Relaxed structures: ZrNi2Si3

In ZrNi2Si3, every Ni atom was replaced by Ru, Pd or Pt. Each began in the structure of ZrNi2Si3, and the atoms and the lattice relaxed within its symmetry.

ZrNi2Si3 (I4/mmm), relaxed in PBEsol (Quantum ESPRESSO):
{"group": "I4/mmm", "cell": {"a": 3.768, "c": 23.31}, "sites": [["Ni", "4d", 0, 0.5, 0.25], ["Ni", "4e", 0, 0, 0.3999], ["Si", "4e", 0, 0, 0.3046], ["Si", "8g", 0, 0.5, 0.0505], ["Zr", "4e", 0, 0, 0.1496]]}

ZrNi2Si3 (I4/mmm), relaxed in optPBE-vdW (VASP):
{"group": "I4/mmm", "cell": {"a": 3.828, "c": 23.553}, "sites": [["Ni", "4d", 0, 0.5, 0.25], ["Ni", "4e", 0, 0, 0.4003], ["Si", "4e", 0, 0, 0.3048], ["Si", "8g", 0, 0.5, 0.0503], ["Zr", "4e", 0, 0, 0.1497]]}

ZrRu2Si3 (I4/mmm), relaxed in PBEsol (Quantum ESPRESSO):
{"group": "I4/mmm", "cell": {"a": 4.005, "c": 23.68}, "sites": [["Ru", "4d", 0, 0.5, 0.25], ["Ru", "4e", 0, 0, 0.4013], ["Si", "4e", 0, 0, 0.3036], ["Si", "8g", 0, 0.5, 0.05], ["Zr", "4e", 0, 0, 0.1557]]}

ZrRu2Si3 (I4/mmm), relaxed in optPBE-vdW (VASP):
{"group": "I4/mmm", "cell": {"a": 4.092, "c": 23.628}, "sites": [["Ru", "4d", 0, 0.5, 0.25], ["Ru", "4e", 0, 0, 0.4011], ["Si", "4e", 0, 0, 0.3025], ["Si", "8g", 0, 0.5, 0.0506], ["Zr", "4e", 0, 0, 0.1548]]}

ZrPd2Si3 (I4/mmm), unstable to distortion according to a learned potential, relaxed in PBEsol (Quantum ESPRESSO):
{"group": "I4/mmm", "cell": {"a": 3.948, "c": 24.501}, "sites": [["Pd", "4d", 0, 0.5, 0.25], ["Pd", "4e", 0, 0, 0.4013], ["Si", "4e", 0, 0, 0.3068], ["Si", "8g", 0, 0.5, 0.0475], ["Zr", "4e", 0, 0, 0.1478]]}

ZrPd2Si3 (I4/mmm), unstable to distortion according to a learned potential, relaxed in optPBE-vdW (VASP):
{"group": "I4/mmm", "cell": {"a": 4.011, "c": 24.783}, "sites": [["Pd", "4d", 0, 0.5, 0.25], ["Pd", "4e", 0, 0, 0.4016], ["Si", "4e", 0, 0, 0.3069], ["Si", "8g", 0, 0.5, 0.0473], ["Zr", "4e", 0, 0, 0.1481]]}

ZrPt2Si3 (I4/mmm), unstable to distortion according to a learned potential, relaxed in PBEsol (Quantum ESPRESSO):
{"group": "I4/mmm", "cell": {"a": 3.988, "c": 24.363}, "sites": [["Pt", "4d", 0, 0.5, 0.25], ["Pt", "4e", 0, 0, 0.4014], ["Si", "4e", 0, 0, 0.3066], ["Si", "8g", 0, 0.5, 0.0476], ["Zr", "4e", 0, 0, 0.1482]]}

ZrPt2Si3 (I4/mmm), unstable to distortion according to a learned potential, relaxed in optPBE-vdW (VASP):
{"group": "I4/mmm", "cell": {"a": 4.061, "c": 24.553}, "sites": [["Pt", "4d", 0, 0.5, 0.25], ["Pt", "4e", 0, 0, 0.4016], ["Si", "4e", 0, 0, 0.3064], ["Si", "8g", 0, 0.5, 0.0476], ["Zr", "4e", 0, 0, 0.1485]]}

ZrPd2Si3 (I4/mmm), held on the lattice of ZrNi2Si3, relaxed in r2SCAN (VASP):
{"group": "I4/mmm", "cell": {"a": 3.785, "c": 23.345}, "sites": [["Pd", "4d", 0, 0.5, 0.25], ["Pd", "4e", 0, 0, 0.4011], ["Si", "4e", 0, 0, 0.3073], ["Si", "8g", 0, 0.5, 0.047], ["Zr", "4e", 0, 0, 0.147]]}

ZrPd2Si3 (I4/mmm), held on the lattice of ZrNi2Si3, relaxed in PBEsol (Quantum ESPRESSO):
{"group": "I4/mmm", "cell": {"a": 3.768, "c": 23.31}, "sites": [["Pd", "4d", 0, 0.5, 0.25], ["Pd", "4e", 0, 0, 0.4009], ["Si", "4e", 0, 0, 0.3073], ["Si", "8g", 0, 0.5, 0.0471], ["Zr", "4e", 0, 0, 0.1471]]}

ZrPd2Si3 (I4/mmm), held on the lattice of ZrNi2Si3, relaxed in optPBE-vdW (VASP):
{"group": "I4/mmm", "cell": {"a": 3.828, "c": 23.556}, "sites": [["Pd", "4d", 0, 0.5, 0.25], ["Pd", "4e", 0, 0, 0.4012], ["Si", "4e", 0, 0, 0.3073], ["Si", "8g", 0, 0.5, 0.047], ["Zr", "4e", 0, 0, 0.1471]]}
